Relaxed structures from a DFT study of C on Si's site near the interface of SiO2 on the polar faces of 4H-SiC

They can include metastable forms and reference structures, such as a clean host or a free molecule. Learned potentials proposed many of the starting structures, and made any amorphous part.

A periodic cell (C183H16O126Si239, charge -2), relaxed in HSE06:
564
Lattice="10.6704 11.089 0 -11.524 11.089 0 -0.8096 0.6209 25.9901" pbc="T T T"
C 3.632 15.719 0.493
C 4.045 4.662 0.562
C -7.924 7.63 0.636
C 0.956 5.316 0.748
C -4.934 6.872 0.71
C 3.174 7.635 0.671
C 8.265 8.754 0.748
C -2.82 9.069 0.707
C 7.554 12.086 0.718
C -3.57 12.195 0.749
C -6.589 12.74 0.676
C 4.512 12.718 0.679
C 1.883 2.385 0.791
C -1.091 3.062 0.823
C -1.92 6.087 0.823
C 6.333 6.905 0.806
C 0.181 8.324 0.813
C -5.791 9.834 0.797
C 5.303 9.809 0.769
C -8.773 10.563 0.792
C 2.304 10.592 0.765
C 10.414 11.193 0.818
C -0.69 11.284 0.781
C 1.447 13.517 0.772
C -4.507 15.005 0.836
C 6.61 14.968 0.797
C 0.445 16.48 0.767
C -1.545 14.237 0.865
C -2.506 17.289 0.925
C -0.222 19.392 0.861
Si 2.739 5.87 1.206
Si 7.078 10.211 1.194
Si 3.201 13.995 1.236
Si 2.276 16.96 1.159
Si -6.224 8.095 1.333
Si 4.93 8.081 1.349
Si -4.064 10.372 1.274
Si -7.899 14.001 1.267
Si 5.306 16.219 1.294
Si -5.759 16.261 1.334
Si 0.6 3.587 1.406
Si -2.363 4.33 1.408
Si -0.233 6.612 1.446
Si -3.244 7.35 1.351
Si 1.9 8.846 1.36
Si -1.114 9.558 1.366
Si 4.041 11.038 1.362
Si -7.065 11.057 1.382
Si -10.074 11.742 1.409
Si 1.023 11.797 1.388
Si 6.187 13.234 1.356
Si -4.933 13.302 1.388
Si 0.152 14.734 1.386
Si -2.816 15.556 1.421
C -3.636 18.378 1.361
Si 1.467 19.907 1.367
Si -1.571 20.533 1.384
Si 9.204 12.442 1.512
Si -1.908 12.537 1.513
Si -0.793 17.715 1.466
C -3.667 18.417 3.048
C 2.318 16.94 3.125
C 2.738 5.856 3.151
C -3.224 7.34 3.237
C -6.22 8.083 3.222
C 4.866 8.084 3.23
C 1.897 8.826 3.247
C -4.066 10.334 3.198
C 7.038 10.309 3.156
C 4.033 11.04 3.243
C 6.173 13.243 3.243
C -7.91 13.995 3.191
C 3.193 13.998 3.167
C -5.812 16.21 3.227
C 5.299 16.21 3.198
C 0.614 3.619 3.284
C -2.366 4.371 3.279
C -0.227 6.591 3.3
C -1.1 9.549 3.256
C -7.064 11.046 3.262
C -10.055 11.763 3.287
C 1.038 11.781 3.27
C 9.169 12.485 3.348
C -4.941 13.254 3.271
C 0.189 14.726 3.275
C -2.808 15.449 3.31
C -0.663 17.685 3.33
C 1.484 19.902 3.256
C -1.528 20.617 3.276
C -1.931 12.502 3.353
Si 2.336 4.136 3.836
Si 4.442 6.355 3.831
Si -4.51 8.59 3.832
Si 6.604 8.566 3.776
Si 5.754 11.509 3.838
Si 4.883 14.481 3.836
Si 1.908 15.229 3.819
Si -4.087 16.716 3.818
Si 4.012 17.439 3.816
Si 1.053 18.168 3.849
Si 0.205 1.899 3.928
Si -0.656 4.858 3.897
Si -3.664 5.611 3.852
Si 1.491 7.09 3.858
Si -1.519 7.829 3.883
Si -7.494 9.315 3.872
Si 3.605 9.317 3.866
Si 0.614 10.05 3.88
Si 8.718 10.748 3.885
Si -2.374 10.776 3.898
Si -5.358 11.534 3.873
Si -8.343 12.274 3.872
Si 2.759 12.279 3.852
Si -0.223 13.013 3.921
Si -3.235 13.745 3.909
Si 7.87 13.729 3.893
Si -6.22 14.49 3.861
Si -1.098 15.957 3.897
Si -1.978 18.897 3.851
Si 0.183 21.114 3.884
C 2.339 4.134 5.747
C -3.659 5.608 5.747
C 4.444 6.354 5.736
C -4.511 8.578 5.736
C 6.593 8.566 5.706
C 5.743 11.508 5.742
C 4.885 14.477 5.741
C 1.916 15.223 5.737
C -4.089 16.712 5.733
C 4.023 17.441 5.726
C 0.197 1.905 5.804
C -0.658 4.861 5.777
C 1.488 7.086 5.755
C -1.516 7.822 5.77
C -7.491 9.312 5.769
C 3.603 9.313 5.762
C 0.617 10.043 5.778
C -2.377 10.766 5.783
C 8.717 10.764 5.774
C -5.359 11.514 5.767
C -8.343 12.269 5.775
C 2.757 12.271 5.759
C -0.229 12.999 5.8
C -3.236 13.728 5.792
C 7.867 13.731 5.775
C -6.217 14.48 5.762
C -1.085 15.945 5.781
C 1.064 18.17 5.753
C -1.966 18.903 5.756
C 0.189 21.123 5.783
Si 0.636 3.636 6.381
Si -2.374 4.37 6.368
Si 2.758 5.854 6.383
Si -0.22 6.591 6.368
Si -3.236 7.34 6.356
Si -6.215 8.074 6.366
Si 4.888 8.076 6.354
Si 1.905 8.81 6.386
Si -1.09 9.545 6.396
Si -4.085 10.288 6.395
Si 7.013 10.277 6.375
Si -7.063 11.032 6.394
Si 4.037 11.034 6.38
Si -10.047 11.76 6.404
Si 1.053 11.771 6.398
Si -1.95 12.496 6.386
Si 9.147 12.488 6.379
Si -4.943 13.235 6.384
Si 6.156 13.229 6.366
Si -7.914 13.989 6.393
Si 3.184 13.991 6.379
Si 0.21 14.73 6.377
Si -2.804 15.466 6.361
Si -5.796 16.215 6.352
Si 5.298 16.208 6.352
Si 2.331 16.942 6.377
Si -0.655 17.679 6.353
Si -3.669 18.427 6.355
Si 1.477 19.892 6.387
Si -1.525 20.623 6.383
C -2.369 4.364 8.249
C -0.215 6.59 8.247
C -3.237 7.341 8.235
C -2.799 15.456 8.248
C -5.8 16.209 8.242
C 5.297 16.207 8.239
C -0.644 17.681 8.239
C -3.668 18.43 8.236
C 0.641 3.635 8.261
C 2.756 5.849 8.283
C -6.212 8.07 8.265
C 4.886 8.072 8.258
C -9.192 8.804 8.281
C 1.905 8.806 8.28
C -1.087 9.544 8.284
C -4.084 10.287 8.29
C 7.01 10.283 8.276
C -7.065 11.027 8.293
C 4.034 11.028 8.282
C -10.048 11.765 8.296
C 1.052 11.767 8.292
C -1.948 12.486 8.261
C 9.147 12.485 8.255
C -4.948 13.221 8.269
C 6.151 13.219 8.254
C -7.914 13.981 8.293
C 3.185 13.981 8.283
C 0.217 14.725 8.259
C 2.331 16.937 8.279
C -1.517 20.629 8.276
Si -1.06 3.109 8.844
Si -1.937 6.122 8.819
Si -1.487 14.203 8.842
Si -4.535 14.954 8.832
Si 6.562 14.951 8.826
Si -2.365 17.212 8.816
Si 1.05 5.353 8.908
Si -4.935 6.837 8.881
Si -7.911 7.572 8.911
Si 3.189 7.574 8.909
Si 0.197 8.309 8.897
Si -2.802 9.053 8.9
Si -5.79 9.789 8.92
Si 5.307 9.79 8.912
Si -8.768 10.527 8.914
Si 2.332 10.531 8.91
Si -11.765 11.269 8.9
Si -0.665 11.274 8.905
Si -3.651 12.014 8.915
Si 7.444 12.009 8.904
Si -6.644 12.746 8.942
Si 4.454 12.746 8.932
Si -9.617 13.495 8.924
Si 1.482 13.498 8.919
Si -7.491 15.704 8.914
Si 3.604 15.703 8.91
Si 0.622 16.444 8.901
Si -5.362 17.928 8.881
Si -0.232 19.396 8.892
Si -3.231 20.14 8.893
C -1.046 3.095 10.706
C -1.936 6.124 10.668
C -1.472 14.185 10.705
C -4.543 14.94 10.684
C 6.555 14.938 10.679
C -2.363 17.213 10.666
C 1.05 5.345 10.818
C -4.932 6.833 10.78
C -7.905 7.57 10.818
C 3.192 7.571 10.817
C 0.194 8.299 10.789
C -2.802 9.049 10.796
C -5.789 9.787 10.826
C 5.308 9.787 10.82
C -8.771 10.527 10.804
C 2.328 10.528 10.801
C -11.767 11.276 10.794
C -0.668 11.278 10.799
C -3.646 12.015 10.828
C 7.449 12.013 10.818
C -9.618 13.501 10.831
C 1.481 13.502 10.827
C -7.487 15.701 10.823
C 3.61 15.7 10.819
C 0.624 16.435 10.814
C -5.361 17.922 10.78
C -0.234 19.387 10.786
C -3.23 20.137 10.79
C -6.646 12.742 10.872
C 4.452 12.742 10.864
Si -2.367 4.356 11.084
Si -2.793 15.447 11.084
Si -1.513 1.426 11.446
Si -5.327 5.094 11.379
Si 2.763 5.846 11.449
Si -0.259 6.564 11.39
Si -3.217 7.301 11.38
Si -9.202 8.801 11.413
Si 1.897 8.803 11.414
Si -1.084 9.546 11.391
Si -4.078 10.283 11.437
Si 7.019 10.281 11.431
Si -10.055 11.766 11.403
Si 1.045 11.768 11.404
Si -4.92 13.256 11.449
Si 6.178 13.254 11.441
Si 0.175 14.713 11.45
Si -5.754 16.185 11.383
Si 2.336 16.935 11.446
Si -0.686 17.653 11.387
Si -3.643 18.391 11.376
Si -1.513 20.633 11.386
Si 0.601 3.623 11.453
Si -6.197 8.062 11.458
Si 4.9 8.063 11.457
Si -7.078 11 11.479
Si 4.022 11 11.476
Si -1.937 12.518 11.451
Si -7.926 13.993 11.498
Si 3.173 13.992 11.494
C -2.359 4.337 12.808
C -2.786 15.425 12.808
C -5.28 5.079 13.259
C -0.286 6.53 13.29
C -3.197 7.267 13.275
C -9.22 8.794 13.29
C 1.879 8.796 13.29
C -1.081 9.557 13.261
C -4.079 10.279 13.327
C 7.02 10.278 13.32
C -10.051 11.766 13.261
C 1.05 11.766 13.262
C -5.708 16.17 13.263
C -0.712 17.619 13.289
C -3.623 18.356 13.271
C -1.509 20.645 13.256
C -1.517 1.45 13.426
C 0.561 3.625 13.407
C 2.782 5.858 13.355
C -6.179 8.053 13.4
C 4.918 8.054 13.4
C -7.081 10.978 13.403
C 4.021 10.979 13.402
C -1.941 12.54 13.433
C -4.905 13.266 13.382
C 6.194 13.265 13.373
C 0.136 14.713 13.405
C 2.357 16.947 13.351
C -7.945 14.01 13.462
C 3.155 14.01 13.458
Si -0.906 4.791 13.837
Si -3.461 5.435 13.782
Si -1.502 7.812 13.835
Si -1.331 15.881 13.836
Si -3.886 16.525 13.782
Si -1.929 18.901 13.833
Si -2.743 2.879 13.865
Si -6.542 6.295 13.914
Si 4.554 6.297 13.916
Si 1.419 7.071 13.888
Si 6.665 8.523 13.949
Si -10.482 10.044 13.876
Si 0.619 10.046 13.88
Si -2.369 10.771 13.929
Si 8.728 10.77 13.924
Si -3.169 13.971 13.87
Si 0.993 18.158 13.888
Si 0.221 1.87 13.99
Si 2.242 4.196 14.04
Si -4.435 8.524 13.953
Si -7.543 9.211 14.032
Si 3.556 9.213 14.033
Si -5.358 11.517 13.965
Si 5.746 11.517 13.96
Si -8.368 12.234 13.96
Si 2.735 12.235 13.96
Si -0.2 12.96 13.994
Si -6.178 14.504 13.956
Si 4.923 14.502 13.951
Si 1.818 15.285 14.034
C -2.381 4.404 15.125
C -2.805 15.498 15.124
H 1.257 7.143 15.335
H 0.835 18.226 15.336
O -6.298 6.156 15.541
O 4.791 6.16 15.544
O -1.558 7.933 15.466
O -10.432 10.208 15.521
O 0.673 10.209 15.524
O -1.984 19.025 15.462
O 0.42 1.65 15.65
O 6.994 8.55 15.578
O -4.107 8.551 15.583
O -7.766 8.924 15.65
O -2.363 10.497 15.559
O 8.734 10.5 15.553
O -5.47 11.522 15.581
O 5.657 11.531 15.577
O -8.582 12.112 15.589
O 2.528 12.112 15.59
O -6.015 14.719 15.586
O 5.093 14.713 15.581
O 1.562 15.573 15.648
O 1.984 4.482 15.657
O 3.33 8.932 15.651
O 0.007 12.738 15.655
Si -2.612 8.986 16.12
Si -3.036 20.078 16.119
H -2.399 4.44 16.21
Si -10.004 11.624 16.218
Si 1.108 11.622 16.224
H -2.822 15.539 16.209
Si -6.343 16.003 16.515
Si 4.76 15.996 16.509
H -0.714 1.76 17.11
Si 2.393 5.131 17.095
O 2.435 6.745 17.079
Si -8.019 8.236 17.113
Si 3.078 8.236 17.113
Si -5.322 11.834 17.145
Si 5.811 11.793 17.15
H -1.134 12.831 17.075
Si 1.973 16.212 17.089
O 2.02 17.827 17.087
O -4.091 12.857 17.318
O 7.033 12.818 17.363
O 3.453 15.648 17.385
O -7.65 15.658 17.396
O -4.833 5.268 17.65
O -5.255 16.363 17.644
O -2.351 8.905 17.686
O -6.656 12.551 17.734
O -2.768 20.005 17.683
O -6.566 8.185 17.807
O 4.531 8.163 17.799
O 6.095 10.349 17.83
O -9.885 11.475 17.816
O 1.235 11.469 17.823
O 4.47 12.474 17.758
O -5.048 10.404 17.869
O -1.528 12.594 17.923
O -1.073 1.524 17.973
O -9.017 9.088 18.055
O 2.086 9.084 18.067
O 1.504 4.593 18.333
O 1.087 15.647 18.314
Si -2.923 13.231 18.371
Si 8.181 13.193 18.437
O -2.409 3.73 18.549
O -2.8 14.851 18.474
Si 5.59 9.036 18.638
O -2.181 6.435 18.719
Si -5.528 9.07 18.658
O -2.555 17.541 18.7
Si -2.711 7.954 18.938
Si -9.63 10.302 18.939
Si -3.124 19.045 18.931
Si 1.505 10.308 18.957
O -4.738 19.113 19.023
O -4.319 8.078 19.062
Si -6.986 13.309 19.135
Si 4.129 13.251 19.144
Si -5.245 5.002 19.238
O 2.566 13.637 19.22
Si -5.629 16.119 19.244
O -8.542 13.708 19.282
O 5.049 14.534 19.375
O -6.047 14.571 19.395
Si -2.435 5.033 19.511
Si -2.802 16.131 19.474
Si 1.47 14.743 19.624
Si 1.872 3.719 19.666
O 0.094 10.012 19.678
H -6.67 17.02 19.728
H 4.367 16.98 19.705
O -0.355 21.068 19.66
O -3.357 12.548 19.769
O 7.771 12.475 19.824
O -6.237 9.56 20.008
O 4.898 9.552 19.981
O -3.916 5.203 20.139
O -8.588 10.66 20.146
O 0.11 14.036 20.14
O -4.279 16.283 20.116
O 0.515 3.012 20.189
O -2.01 8.548 20.248
O 2.549 10.625 20.173
O 4.534 12.237 20.319
O -6.57 12.253 20.27
O -2.478 19.656 20.255
O -1.706 15.878 20.616
O -1.355 4.812 20.679
Si 4.101 10.739 20.715
Si -7.049 10.774 20.677
Si -0.998 9.667 20.818
O 2.057 15.654 20.847
Si -1.404 20.705 20.847
O 2.414 4.663 20.893
Si -0.532 3.563 21.313
O -1.884 10.936 21.277
O 9.296 10.916 21.346
Si -2.857 12.232 21.267
Si 8.268 12.17 21.337
Si -0.906 14.63 21.275
O -1.954 13.497 21.726
O 0.725 17.697 21.748
O -1.541 2.402 21.756
O 1.022 6.692 21.77
O -0.616 19.976 22.044
O -0.25 9.013 22.095
Si 1.624 5.243 22.198
O 4.573 10.614 22.25
O -6.599 10.718 22.229
O -4.185 12.022 22.186
Si 1.281 16.239 22.162
O 6.954 11.937 22.258
O 0.394 4.201 22.496
O 0.057 15.191 22.452
Si 0.182 7.629 22.789
Si -0.215 18.576 22.758
Si -5.489 11.574 23.066
O -1.447 17.623 23.134
O -1.145 6.792 23.232
Si 5.745 11.3 23.192
O 2.463 5.51 23.548
O 2.185 16.415 23.493
O -6.286 12.74 23.814
O 4.886 12.4 24.031
O 0.782 18.912 24.01
O -2.284 4.476 24.142
O 1.121 7.895 24.08
O -4.931 19.081 24.19
O -5.986 6.009 24.319
O -7.147 8.197 24.287
O -4.412 8.314 24.308
O 2.255 10.109 24.339
O 6.36 10.318 24.269
O -4.97 10.703 24.309
O -0.042 11.493 24.346
O 3.909 14.728 24.272
O -7.534 14.786 24.251
O -1.27 2.093 24.39
O 3.898 8.175 24.383
O -8.753 10.082 24.35
O -2.432 10.574 24.363
O -11.083 11.308 24.374
O -8.855 12.622 24.393
O 2.272 12.682 24.373
O -1.848 13.382 24.387
O -3 15.958 24.402
O -6.546 17.045 24.411
Si -1.522 5.884 24.507
O 8.721 10.476 24.451
Si 3.339 16.188 24.606
Si -2.231 17.527 24.623
O -2.641 19.13 24.567
Si 3.593 5.17 24.67
Si -5.763 7.538 24.832
Si -8.663 8.531 24.766
Si 2.402 8.57 24.814
Si -3.785 9.762 24.847
Si 3.75 13.224 24.791
Si -7.442 13.301 24.778
Si -3.887 20.296 24.788
Si 5.297 7.47 24.901
Si -9.595 11.304 24.94
Si 1.467 11.384 24.907
Si 9.642 11.663 24.947
Si -1.522 11.858 24.904
Si -2.286 3.135 25.087
Si -2.829 14.494 25.125
O -0.116 5.675 25.328
O -2.557 6.78 25.38
O 7.046 13.237 25.352
O -4.121 13.368 25.384
O -0.779 17.101 25.388
H 0.994 3.007 25.687
H -4.825 4.488 25.694
H -0.641 8.901 25.709
H 4.468 10.403 25.666
H -6.645 10.465 25.696
H 0.558 14.141 25.667
H -5.286 15.641 25.734
H -1.092 19.943 25.76
